Relaxed structures from a DFT study of interstitial Cu at the antiphase boundary on (110) in GaAs (F-43m); after sliding sideways from the ideal structure

They can include metastable forms, forms that only their symmetry keeps from distorting, and reference structures, such as a clean host or a free molecule. Many lattices were held, and may come from another functional. Learned potentials proposed many of the starting structures, and made any amorphous part.

A periodic cell with the fault and a point defect at one site (108 As, 1 Cu and 108 Ga atoms, charge +1), relaxed in r2SCAN:
217
Lattice="0 11.3437 0 -12.0318 0 0 0 0 36.1827" pbc="T T T"
Ga -10.03 2.998 0.937
Ga -6.02 2.996 0.947
Ga -2.008 2.996 0.947
As -8.024 4.413 0.936
As -4.014 4.411 0.938
As -0.003 4.413 0.936
Ga -10.03 8.672 0.947
Ga -6.018 8.672 0.941
Ga -2.01 8.673 0.942
As -8.024 10.086 0.937
As -4.014 10.089 0.936
As -0.003 10.086 0.938
Ga -8.024 0.157 2.931
Ga -4.014 0.16 2.93
Ga -0.003 0.157 2.931
Ga -8.022 5.838 2.921
Ga -4.014 5.834 2.925
Ga -0.005 5.838 2.921
As -10.029 1.574 2.952
As -6.02 1.575 2.966
As -2.007 1.575 2.966
As -10.03 7.249 2.964
As -6.017 7.25 2.955
As -2.01 7.25 2.955
Ga -10.029 3.039 4.922
As -8.019 4.435 4.927
As -4.013 4.434 4.934
As -0.007 4.436 4.927
Ga -6.016 8.687 4.948
Ga -2.01 8.687 4.948
As -8.025 10.092 4.938
As -4.013 10.096 4.934
As -0.001 10.091 4.938
Ga -6.015 3.023 4.953
Ga -2.011 3.023 4.953
Ga -10.029 8.678 4.965
As -10.028 1.491 6.865
As -6.013 1.498 6.923
As -2.011 1.499 6.922
As -6.012 7.175 6.927
As -2.012 7.174 6.927
Ga -8.018 0.045 7.021
Ga -4.012 0.041 7.021
Ga -0.007 0.045 7.021
Ga -8.01 5.715 7.02
Ga -4.012 5.712 7.028
Ga -0.014 5.715 7.02
As -10.028 7.16 6.962
Ga -7.914 4.167 8.882
Ga -4.011 4.227 8.928
Ga -0.108 4.166 8.882
Ga -8.02 9.915 8.931
Ga -4.012 9.911 8.929
Ga -0.004 9.915 8.931
As -10.028 2.657 9.027
As -10.028 8.466 9.043
As -6.016 8.454 9.016
As -2.007 8.454 9.016
As -5.972 2.709 9.057
As -2.052 2.709 9.057
Cu -10.026 4.897 9.97
As -4.011 5.494 11.037
Ga -5.966 6.972 10.986
Ga -2.055 6.971 10.986
Ga -10.028 1.202 11.053
Ga -6.013 1.219 11.052
Ga -2.011 1.219 11.052
As -7.971 5.52 11.079
As -0.051 5.519 11.079
Ga -10.026 7.065 11.09
As -8.016 11.155 11.053
As -4.012 11.152 11.053
As -0.007 11.155 11.053
As -10.028 2.682 13.019
As -6.01 2.676 13.033
As -2.014 2.676 13.032
As -6.015 8.34 13.03
As -2.008 8.34 13.03
Ga -8.015 4.087 13.079
Ga -4.012 4.104 13.061
Ga -0.008 4.087 13.079
As -10.028 8.387 13.106
Ga -8.001 9.779 13.072
Ga -4.012 9.762 13.066
Ga -0.023 9.779 13.072
Ga -10.027 1.26 15.048
Ga -6.01 1.261 15.057
Ga -2.013 1.262 15.057
As -8.018 5.506 15.067
As -4.012 5.508 15.059
As -0.005 5.506 15.066
Ga -10.027 6.909 15.084
Ga -6.014 6.924 15.053
Ga -2.009 6.924 15.053
As -8.017 11.193 15.062
As -4.011 11.181 15.058
As -0.006 11.193 15.062
As -10.026 2.672 17.056
As -6.013 2.673 17.062
As -2.008 2.673 17.062
Ga -8.02 4.086 17.07
Ga -4.011 4.091 17.066
Ga -0.001 4.086 17.069
As -10.027 8.348 17.067
As -6.016 8.346 17.053
As -2.005 8.345 17.053
Ga -8.02 9.764 17.062
Ga -4.01 9.762 17.061
Ga -0.002 9.764 17.062
Ga -10.026 1.25 19.071
Ga -6.014 1.251 19.075
Ga -2.006 1.251 19.075
As -8.02 5.509 19.057
As -4.01 5.512 19.055
As 0.001 5.509 19.057
Ga -10.025 6.925 19.08
Ga -6.016 6.926 19.07
Ga -2.004 6.926 19.07
As -8.02 11.18 19.055
As -4.01 11.178 19.055
As 0 11.18 19.055
As -10.025 2.673 21.076
As -6.013 2.673 21.079
As -2.004 2.673 21.079
Ga -12.03 4.088 21.056
Ga -8.019 4.088 21.056
Ga -4.009 4.089 21.054
As -10.025 8.346 21.083
As -6.014 8.345 21.077
As -2.003 8.345 21.077
Ga -12.03 9.76 21.056
Ga -8.019 9.76 21.056
Ga -4.009 9.759 21.055
Ga -10.024 1.231 23.079
Ga -6.013 1.231 23.08
Ga -2.003 1.231 23.08
As -12.029 5.493 23.052
As -8.019 5.493 23.052
As -4.008 5.494 23.051
Ga -10.024 6.902 23.083
Ga -6.014 6.902 23.079
Ga -2.003 6.902 23.079
As -12.03 11.166 23.051
As -8.019 11.166 23.051
As -4.008 11.166 23.051
As -10.024 2.755 25.04
As -6.013 2.755 25.041
As -2.003 2.755 25.041
As -10.024 8.426 25.042
As -6.013 8.426 25.04
As -2.003 8.426 25.04
Ga -12.029 4.209 25.149
Ga -8.018 4.208 25.149
Ga -4.008 4.209 25.148
Ga -12.029 9.88 25.148
Ga -8.018 9.88 25.148
Ga -4.008 9.88 25.148
Ga -12.03 0.041 27.036
Ga -8.019 0.041 27.036
Ga -4.009 0.041 27.036
Ga -12.03 5.713 27.036
Ga -8.019 5.713 27.036
Ga -4.009 5.713 27.036
As -10.025 1.495 27.141
As -6.014 1.495 27.142
As -2.003 1.495 27.142
As -10.025 7.167 27.143
As -6.014 7.167 27.141
As -2.003 7.167 27.141
Ga -10.026 3.019 29.104
Ga -6.015 3.019 29.105
Ga -2.004 3.019 29.106
As -8.02 4.428 29.131
As -4.01 4.427 29.131
As 0.001 4.428 29.131
Ga -10.026 8.691 29.107
Ga -6.015 8.691 29.105
Ga -2.005 8.691 29.105
As -8.02 10.1 29.131
As -4.01 10.1 29.131
As 0.001 10.099 29.131
Ga -8.022 0.162 31.129
Ga -4.012 0.162 31.129
Ga -0.001 0.162 31.129
As -10.028 1.577 31.103
As -6.017 1.577 31.104
As -2.006 1.577 31.105
Ga -8.022 5.834 31.129
Ga -4.012 5.834 31.129
Ga -0.001 5.834 31.129
As -10.027 7.249 31.106
As -6.017 7.249 31.103
As -2.006 7.249 31.104
Ga -10.029 2.999 33.109
Ga -6.018 2.999 33.112
Ga -2.007 2.999 33.112
As -8.024 4.414 33.126
As -4.013 4.414 33.126
As -0.002 4.414 33.126
Ga -10.029 8.67 33.114
Ga -6.018 8.67 33.111
Ga -2.008 8.67 33.111
As -8.024 10.085 33.127
As -4.013 10.086 33.126
As -0.003 10.085 33.127
Ga -8.024 0.162 35.119
Ga -4.014 0.164 35.118
Ga -0.004 0.163 35.119
As -10.03 1.578 35.119
As -6.02 1.579 35.124
As -2.008 1.579 35.124
Ga -8.024 5.834 35.119
Ga -4.014 5.833 35.12
Ga -0.004 5.835 35.118
As -10.03 7.25 35.127
As -6.019 7.25 35.123
As -2.009 7.25 35.123

A periodic cell with the fault and a point defect at one site (108 As, 1 Cu and 108 Ga atoms, charge +1), relaxed in r2SCAN:
217
Lattice="0 11.3437 0 -12.0318 0 0 0 0 36.1827" pbc="T T T"
Ga -10.026 3.006 0.93
Ga -6.018 3.001 0.937
Ga -2.008 3.006 0.931
As -8.02 4.418 0.93
As -4.014 4.417 0.93
As -0.002 4.419 0.941
Ga -10.027 8.67 0.943
Ga -6.017 8.673 0.941
Ga -2.007 8.67 0.942
As -8.023 10.088 0.937
As -4.011 10.088 0.937
As -0.002 10.086 0.924
Ga -8.019 0.167 2.924
Ga -4.015 0.167 2.924
Ga -0.001 0.185 2.893
As -10.023 1.585 2.946
As -2.011 1.585 2.947
Ga -8.018 5.833 2.921
Ga -4.016 5.832 2.921
Ga -0.001 5.829 2.939
As -6.017 1.583 2.958
As -10.025 7.244 2.96
As -2.009 7.243 2.96
As -6.017 7.252 2.958
Ga -10.016 3.024 4.935
Ga -2.017 3.024 4.936
As -8.017 4.435 4.933
As -4.017 4.435 4.933
Ga -10.01 8.683 4.949
Ga -6.017 8.694 4.949
Ga -2.023 8.683 4.949
As -8.019 10.109 4.934
As -4.014 10.108 4.933
As 0 10.075 4.864
Ga -6.017 3.018 4.952
As -0.001 4.422 4.957
As -9.962 1.472 6.894
As -6.016 1.508 6.939
As -2.07 1.471 6.895
As -10.021 7.186 6.936
As -6.016 7.191 6.932
As -2.011 7.186 6.936
Ga -8.017 5.734 7.014
Ga -4.016 5.735 7.014
Ga 0 5.746 7.028
Ga 0.001 11.23 6.978
Ga -7.962 11.323 7.065
Ga -4.07 11.322 7.065
Cu 0 2.151 7.977
Ga -7.966 4.275 8.928
Ga -4.067 4.276 8.928
Ga 0.001 4.377 9.021
Ga -8.017 9.866 8.981
Ga -4.016 9.866 8.981
Ga 0 9.855 8.965
As -9.963 2.784 9.099
As -6.016 2.75 9.056
As -2.069 2.784 9.098
As -10.021 8.415 9.059
As -6.017 8.41 9.063
As -2.011 8.415 9.059
Ga -6.016 1.239 11.041
Ga -10.008 6.919 11.046
Ga -6.016 6.906 11.045
Ga -2.024 6.918 11.046
As 0 11.178 11.036
Ga -10.017 1.232 11.058
Ga -2.016 1.232 11.057
As -8.019 5.491 11.059
As -4.014 5.491 11.06
As 0 5.529 11.133
As -8.016 11.166 11.061
As -4.016 11.165 11.061
As -10.022 2.671 13.047
As -6.016 2.672 13.036
As -2.011 2.67 13.046
As -6.016 8.347 13.036
As -10.023 8.358 13.035
As -2.008 8.358 13.035
Ga -8.018 4.089 13.069
Ga -4.014 4.089 13.069
Ga 0 4.07 13.101
Ga -8.016 9.768 13.073
Ga -4.016 9.768 13.073
Ga 0 9.771 13.054
Ga -2.007 1.25 15.063
Ga -10.026 1.25 15.063
Ga -6.016 1.256 15.058
As -8.022 5.512 15.056
As -4.01 5.511 15.056
As 0 5.514 15.069
Ga -10.026 6.93 15.05
Ga -6.016 6.926 15.053
Ga -2.007 6.93 15.051
As -8.019 11.183 15.063
As -4.013 11.182 15.064
As 0 11.181 15.052
As -10.027 2.674 17.06
As -6.016 2.677 17.057
As -2.005 2.674 17.06
Ga -8.022 4.091 17.059
Ga -4.01 4.091 17.06
Ga 0 4.09 17.069
As -10.026 8.345 17.056
As -6.016 8.343 17.057
As -2.006 8.344 17.056
Ga -8.02 9.76 17.062
Ga -4.012 9.76 17.063
Ga 0 9.76 17.056
As 0 11.18 19.049
Ga -10.026 1.252 19.071
Ga -6.016 1.253 19.069
Ga -2.005 1.252 19.071
As -8.021 5.51 19.052
As -4.01 5.509 19.053
As 0 5.51 19.058
Ga -10.026 6.925 19.07
Ga -6.015 6.924 19.07
Ga -2.005 6.925 19.07
As -8.021 11.181 19.053
As -4.011 11.181 19.054
Ga 0 9.761 21.049
As -10.026 2.673 21.077
As -6.016 2.674 21.076
As -2.005 2.673 21.077
Ga -8.021 4.089 21.05
Ga -4.01 4.088 21.051
Ga 0.001 4.088 21.054
As -10.026 8.346 21.076
As -6.016 8.345 21.076
As -2.005 8.346 21.076
Ga -8.02 9.761 21.052
Ga -4.011 9.761 21.052
As -8.021 5.494 23.047
As -4.01 5.495 23.048
As -8.021 11.166 23.049
As -4.01 11.167 23.049
As 0 11.166 23.047
Ga -10.026 1.231 23.076
Ga -6.016 1.232 23.076
Ga -2.005 1.231 23.076
As 0 5.495 23.05
Ga -10.026 6.903 23.075
Ga -6.015 6.903 23.075
Ga -2.005 6.903 23.075
As -10.026 2.755 25.038
As -6.016 2.756 25.038
As -2.005 2.756 25.038
As -10.026 8.427 25.037
As -6.016 8.427 25.037
As -2.005 8.428 25.038
Ga -8.021 4.21 25.143
Ga -4.01 4.21 25.143
Ga 0 4.209 25.146
Ga -8.021 9.881 25.144
Ga -4.01 9.881 25.144
Ga 0 9.881 25.142
Ga -8.021 0.042 27.032
Ga -4.011 0.043 27.032
Ga 0 0.043 27.03
Ga -8.021 5.715 27.031
Ga -4.011 5.715 27.031
Ga 0 5.714 27.033
As -10.027 1.496 27.138
As -6.016 1.496 27.138
As -2.005 1.496 27.138
As -10.027 7.168 27.138
As -6.016 7.168 27.138
As -2.006 7.168 27.138
Ga -10.027 3.021 29.099
Ga -6.017 3.021 29.1
Ga -2.006 3.021 29.099
As -8.022 4.43 29.126
As -4.012 4.429 29.126
As -0.001 4.429 29.129
Ga -10.027 8.693 29.1
Ga -6.017 8.693 29.1
Ga -2.006 8.693 29.1
As -8.022 10.101 29.128
As -4.011 10.101 29.128
As -0.001 10.101 29.125
Ga -8.023 0.165 31.124
Ga -4.012 0.165 31.124
Ga -0.001 0.165 31.12
As -10.028 1.58 31.099
As -6.017 1.58 31.101
As -2.007 1.58 31.099
Ga -8.022 5.836 31.123
Ga -4.012 5.836 31.123
Ga -0.001 5.836 31.126
As -10.028 7.25 31.1
As -6.017 7.252 31.1
As -2.007 7.25 31.1
Ga -10.028 3.002 33.105
Ga -6.018 3.001 33.108
Ga -2.007 3.002 33.105
As -8.022 4.417 33.122
As -4.013 4.417 33.122
As -0.002 4.417 33.126
Ga -10.028 8.673 33.106
Ga -6.018 8.674 33.106
Ga -2.007 8.673 33.106
As -8.023 10.088 33.123
As -4.012 10.088 33.123
As -0.002 10.087 33.117
Ga -8.024 0.164 35.116
Ga -4.012 0.163 35.115
Ga -0.002 0.165 35.106
As -10.029 1.581 35.116
As -6.018 1.578 35.12
As -2.007 1.581 35.116
Ga -8.022 5.839 35.112
Ga -4.014 5.839 35.112
Ga -0.002 5.839 35.119
As -10.028 7.254 35.12
As -6.018 7.256 35.119
As -2.008 7.254 35.12
